Relaxed point defects in AgMgCdAlS4 (I-4)

Each is one defect in a periodic cell, named by the atoms that it adds and removes. Nearby atoms may have rearranged, and its site needn't be the most stable one. Unless it was free, the lattice is the bulk crystal's, which may come from another functional.

Pd in place of one Ag atom (Ag5Al6Cd6Mg6PdS24, charge +1, atomic moments summing to 1.6 μB), relaxed in r2SCAN+rVV10:
48
Lattice="2.812 -8.4361 -5.6405 2.812 8.4361 -5.6405 8.4361 -2.812 5.6405" pbc="T T T"
Cd 5.658 -2.844 -8.379
Al 8.44 -0.055 -8.399
Cd 5.581 2.845 -8.403
S 4.123 -4.429 -7.114
S 4.143 1.239 -7.081
S 7.125 -1.266 -7.04
Mg 5.578 -5.689 -5.632
Mg 5.625 0 -5.606
Ag 2.827 2.871 -5.646
Mg 5.561 5.676 -5.618
Ag 8.423 -2.891 -5.549
S 12.634 -4.07 -4.202
S 4.36 -1.495 -4.164
S 10.037 -1.489 -4.177
S 6.861 1.496 -4.154
S 4.31 -7.195 -4.11
S 6.781 -4.199 -4.142
S 4.395 4.153 -4.142
Cd 8.373 5.577 -2.91
Cd 8.44 -5.629 -2.846
Al 5.595 -2.811 -2.813
Al 11.292 -2.777 -2.83
Cd 2.828 0.032 -2.849
Cd 8.439 -0.001 -2.829
Al 5.629 2.813 -2.801
S 9.926 -9.758 -1.534
S 6.977 -7.214 -1.482
S 9.967 -4.065 -1.542
S 4.235 -4.004 -1.453
S 6.956 -1.588 -1.497
S 4.291 1.574 -1.463
S 9.921 1.597 -1.494
S 6.955 4.056 -1.458
S 1.209 -1.461 -1.443
Ag 5.585 -5.647 -0.064
Mg 8.465 -2.831 -0.062
Pd 11.243 -11.15 -0.011
Mg 8.466 -8.446 0
Ag 11.24 -5.637 -0.018
Ag 5.674 0.02 -0.011
Mg 8.478 2.846 -0.009
S 7.181 -4.292 1.401
S 4.037 -1.287 1.45
S 9.688 -1.339 1.421
S 9.666 -6.923 1.487
S 7.245 1.348 1.47
Al 8.38 -5.591 2.78
Al 8.468 -0.025 2.769

Pd in place of one Ag atom (Ag5Al6Cd6Mg6PdS24, charge +2, atomic moments summing to 0.8 μB), relaxed in r2SCAN+rVV10:
48
Lattice="2.812 -8.4361 -5.6405 2.812 8.4361 -5.6405 8.4361 -2.812 5.6405" pbc="T T T"
Al 8.398 -0.043 -8.455
Cd 5.566 2.842 -8.464
Cd 5.726 -2.894 -8.336
S 4.126 -4.402 -7.092
S 4.163 1.224 -7.101
S 7.139 -1.257 -7.028
Ag 2.854 2.839 -5.668
Mg 5.564 -5.694 -5.625
Ag 8.437 -2.904 -5.584
Pd 13.844 -2.751 -5.634
Mg 5.618 0.002 -5.567
Mg 5.559 5.65 -5.603
S 4.229 -7.236 -4.225
S 6.765 -4.167 -4.169
S 10.084 -1.518 -4.216
S 12.633 -4.19 -4.109
S 4.324 -1.464 -4.126
S 6.9 1.479 -4.14
S 4.41 4.105 -4.135
Cd 8.424 -5.608 -2.877
Cd 8.488 -0.051 -2.865
Al 5.569 -2.81 -2.813
Al 11.306 -2.815 -2.833
Cd 2.783 0.037 -2.78
Al 5.669 2.793 -2.795
Al 11.195 2.87 -2.813
S 9.956 -9.632 -1.508
S 6.911 -7.172 -1.536
S 9.938 -4.06 -1.532
S 4.219 -4.029 -1.469
S 6.972 -1.598 -1.511
S 9.934 1.555 -1.487
S 6.991 4.064 -1.458
S 1.187 -1.437 -1.353
S 4.318 1.568 -1.439
Mg 8.425 -8.356 -0.014
Ag 5.586 -5.62 -0.047
Ag 11.254 -5.593 -0.036
Mg 8.461 -2.825 -0.009
Ag 5.69 -0.024 -0.045
Mg 8.494 2.815 0.009
S 7.167 -4.274 1.45
S 4.038 -1.289 1.448
S 9.698 -1.317 1.444
S 7.213 1.35 1.447
S 9.657 -6.867 1.489
Cd 5.599 -2.785 2.777
Al 8.476 0.032 2.758

Pd in place of one Ag atom (Ag15Al16Cd16Mg16PdS64, charge -1), relaxed in r2SCAN+rVV10:
128
Lattice="11.2482 11.2482 0 -11.2482 11.2482 0 0 11.2482 11.281" pbc="T T T"
Mg 2.811 8.431 0.009
Ag 5.635 11.235 0.021
Mg 2.824 14.067 0.003
Ag -5.596 16.885 0.012
Mg -2.761 19.754 0.025
Mg 8.562 13.947 0.063
Pd 10.928 11.958 0.441
S -9.512 12.525 1.449
S -1.528 21.283 1.438
S -1.603 4.353 1.469
S 1.583 6.944 1.478
S -4.055 6.958 1.467
S -7.174 9.881 1.486
S -1.578 9.917 1.475
S 4.041 9.911 1.488
S -4.047 12.575 1.468
S 1.583 12.581 1.473
S 7.169 12.581 1.515
S -7.192 15.56 1.462
S -1.582 15.551 1.469
S 4.042 15.561 1.477
S -4.019 18.237 1.469
S 1.577 18.223 1.47
Cd 11.159 13.875 2.605
Al -2.82 5.644 2.825
Cd 0.001 8.422 2.824
Al -8.386 11.222 2.842
Al 2.81 11.248 2.825
Al -2.81 11.251 2.817
Cd -5.641 14.056 2.819
Cd 0 14.068 2.818
Cd 5.615 14.078 2.834
Al -8.465 16.827 2.829
Al -2.807 16.89 2.815
Al 2.804 16.895 2.811
Cd -5.635 19.662 2.843
Cd -0.024 19.747 2.768
Cd 5.635 19.669 2.829
Al -2.803 22.497 2.826
S -9.836 15.55 4.068
S -1.474 18.124 4.147
S -1.48 6.856 4.179
S -4.123 10.013 4.17
S 1.485 10.01 4.166
S -7.072 12.47 4.2
S -1.477 12.48 4.163
S 4.135 12.478 4.171
S -4.138 15.647 4.152
S 1.482 15.653 4.157
S 7.103 15.66 4.177
S -7.129 18.072 4.175
S 4.135 18.103 4.178
S -4.154 21.252 4.174
S 1.493 21.261 4.17
S -1.52 23.728 4.219
Mg 0.011 11.252 5.65
Ag -8.451 14.089 5.604
Ag -2.803 14.068 5.638
Ag 2.812 14.075 5.631
Mg -11.218 16.828 5.6
Mg -5.624 16.859 5.646
Mg 0 16.896 5.628
Ag -2.825 19.666 5.645
Mg 0.011 22.508 5.631
Mg -5.591 11.246 5.66
Ag 8.421 14.08 5.662
Mg 5.623 16.883 5.65
Ag -8.441 19.663 5.655
Ag 2.819 19.689 5.653
Ag 8.434 19.669 5.652
Mg -5.64 22.478 5.65
S -1.208 9.736 7.096
S -4.372 12.734 7.124
S 1.262 12.737 7.101
S -6.845 15.371 7.126
S -1.216 15.406 7.098
S 4.396 15.394 7.113
S -10.025 18.328 7.116
S -4.392 18.335 7.135
S 1.234 18.366 7.119
S 6.852 18.36 7.131
S -6.883 21.014 7.139
S -1.228 21.017 7.105
S 4.402 21.018 7.126
S -4.401 23.975 7.112
S 1.241 23.992 7.119
S -1.224 26.645 7.12
Al 0.014 14.058 8.446
Cd -2.768 11.236 8.455
Al -5.593 14.057 8.483
Al 5.616 14.051 8.458
Cd -2.819 16.825 8.491
Cd -8.429 16.868 8.454
Cd 2.815 16.877 8.464
Al -11.213 19.696 8.489
Al -5.638 19.676 8.459
Al -0.006 19.689 8.459
Al 5.633 19.695 8.479
Cd -8.516 22.449 8.538
Cd -2.815 22.491 8.451
Cd 2.818 22.506 8.464
Al 0.001 25.311 8.463
Cd -2.802 28.13 8.473
S -1.293 12.806 9.752
S 1.339 15.301 9.795
S -6.961 18.452 9.819
S -1.334 18.454 9.799
S 4.301 18.456 9.816
S -4.296 20.91 9.797
S 1.335 20.913 9.805
S 6.966 20.928 9.811
S -6.955 24.063 9.787
S -1.331 24.072 9.806
S 4.308 24.073 9.817
S -4.297 26.539 9.799
S 1.331 26.539 9.812
S -1.336 29.711 9.81
S -4.247 15.225 9.858
S -10.037 20.975 9.896
Ag -5.599 16.839 11.248
Mg 2.82 14.058 11.263
Ag 0.006 16.865 11.268
Mg -8.478 19.728 11.25
Mg -2.816 19.682 11.278
Ag -5.638 22.481 11.276
Ag 0.006 22.488 11.28
Mg -2.816 25.312 11.278
Ag 0.003 28.134 11.276

Pd in place of one Ag atom (Ag15Al16Cd16Mg16PdS64, atomic moments summing to 0.8 μB), relaxed in r2SCAN+rVV10:
128
Lattice="11.2482 11.2482 0 -11.2482 11.2482 0 0 11.2482 11.281" pbc="T T T"
Mg -2.811 8.434 0.002
Mg 2.809 8.43 0.003
Mg -8.484 8.512 0.002
Mg 8.478 8.523 0.03
Ag -5.632 11.239 0.013
Ag -0.002 11.243 0.005
Ag 5.62 11.252 0.017
Mg -8.46 14.008 0.002
Mg -2.816 14.071 0.001
Mg 2.811 14.073 0.006
Ag -5.622 16.866 0.036
Ag -0.004 16.897 0.002
S -1.5 21.331 1.406
S -1.56 4.256 1.482
S -4.026 6.928 1.468
S 1.574 6.941 1.471
S -7.182 9.907 1.506
S -1.584 9.92 1.478
S 4.039 9.917 1.475
S -9.633 12.502 1.523
S -4.047 12.582 1.473
S 1.579 12.582 1.474
S 7.189 12.593 1.49
S -7.229 15.522 1.469
S -1.584 15.561 1.47
S 4.032 15.571 1.473
S -4.021 18.243 1.456
S 1.567 18.242 1.475
Cd 0.001 8.433 2.815
Cd 5.625 8.438 2.819
Al -2.816 11.252 2.819
Al 2.812 11.252 2.818
Al 8.448 11.263 2.816
Cd -5.628 14.061 2.817
Cd -0.002 14.073 2.81
Cd 5.61 14.085 2.819
Al 8.454 16.849 2.819
Al -8.441 16.864 2.821
Al -2.81 16.9 2.81
Al 2.797 16.903 2.815
Cd 5.648 19.653 2.821
Cd -0.038 19.754 2.778
Cd 0.019 25.27 2.848
Al 2.848 22.451 2.884
S -4.145 15.663 4.149
S -1.48 18.138 4.147
S -1.47 6.845 4.162
S -4.138 10.014 4.167
S 1.488 10.012 4.161
S -7.1 12.491 4.193
S -1.485 12.49 4.156
S 4.146 12.482 4.16
S -9.766 15.643 4.181
S 7.112 15.641 4.172
S 1.475 15.659 4.157
S -7.105 18.101 4.158
S 4.143 18.104 4.172
S 1.486 21.24 4.204
S -4.127 21.262 4.156
S -1.492 23.734 4.198
Mg 0.001 11.254 5.622
Mg 5.637 11.252 5.633
Ag -2.822 14.068 5.62
Ag 2.818 14.074 5.614
Mg -5.623 16.879 5.644
Mg -0.014 16.886 5.633
Mg 5.626 16.871 5.647
Ag -8.433 19.669 5.639
Ag 8.425 19.654 5.629
Mg 5.622 22.487 5.647
Mg -11.225 16.907 5.671
Ag -2.827 19.674 5.656
Ag 2.816 19.653 5.671
Mg 0.001 22.496 5.658
Ag -2.811 25.322 5.669
Ag 2.817 25.315 5.668
S -1.236 9.763 7.086
S 1.242 12.736 7.084
S -4.416 12.757 7.095
S -6.858 15.413 7.136
S -1.239 15.384 7.11
S 4.385 15.389 7.118
S 1.222 18.34 7.135
S -4.402 18.355 7.138
S 6.854 18.354 7.128
S -6.855 21.02 7.107
S -1.238 21.01 7.125
S 4.39 21.01 7.129
S -4.392 23.983 7.124
S 1.228 23.988 7.13
S -1.225 26.664 7.128
S -10.01 18.407 7.17
Al -0.014 14.022 8.437
Cd 8.355 22.432 8.385
Al 0.003 8.514 8.5
Cd 2.817 11.259 8.452
Al 5.626 14.069 8.466
Cd 2.789 16.842 8.479
Cd -2.81 16.866 8.471
Al -5.635 19.698 8.47
Al -0.004 19.683 8.47
Al 5.608 19.666 8.475
Cd -2.813 22.499 8.471
Cd 2.812 22.5 8.471
Al -0.003 25.322 8.471
Al 5.621 25.32 8.472
Cd -2.796 28.148 8.488
Cd 2.812 28.137 8.487
S -1.392 12.748 9.721
S 1.3 15.242 9.811
S -4.284 15.284 9.822
S -1.325 18.445 9.817
S 4.282 18.428 9.816
S -6.984 18.502 9.83
S -4.298 20.919 9.816
S 1.329 20.916 9.811
S 6.926 20.907 9.82
S -6.943 24.076 9.809
S -1.329 24.083 9.813
S 4.297 24.084 9.816
S -4.295 26.556 9.809
S 1.322 26.554 9.82
S -1.324 29.754 9.824
S -9.989 21.078 9.872
Pd 0.069 11.62 11.216
Ag 0 16.844 11.279
Ag -5.636 16.883 11.256
Mg 8.454 25.268 11.279
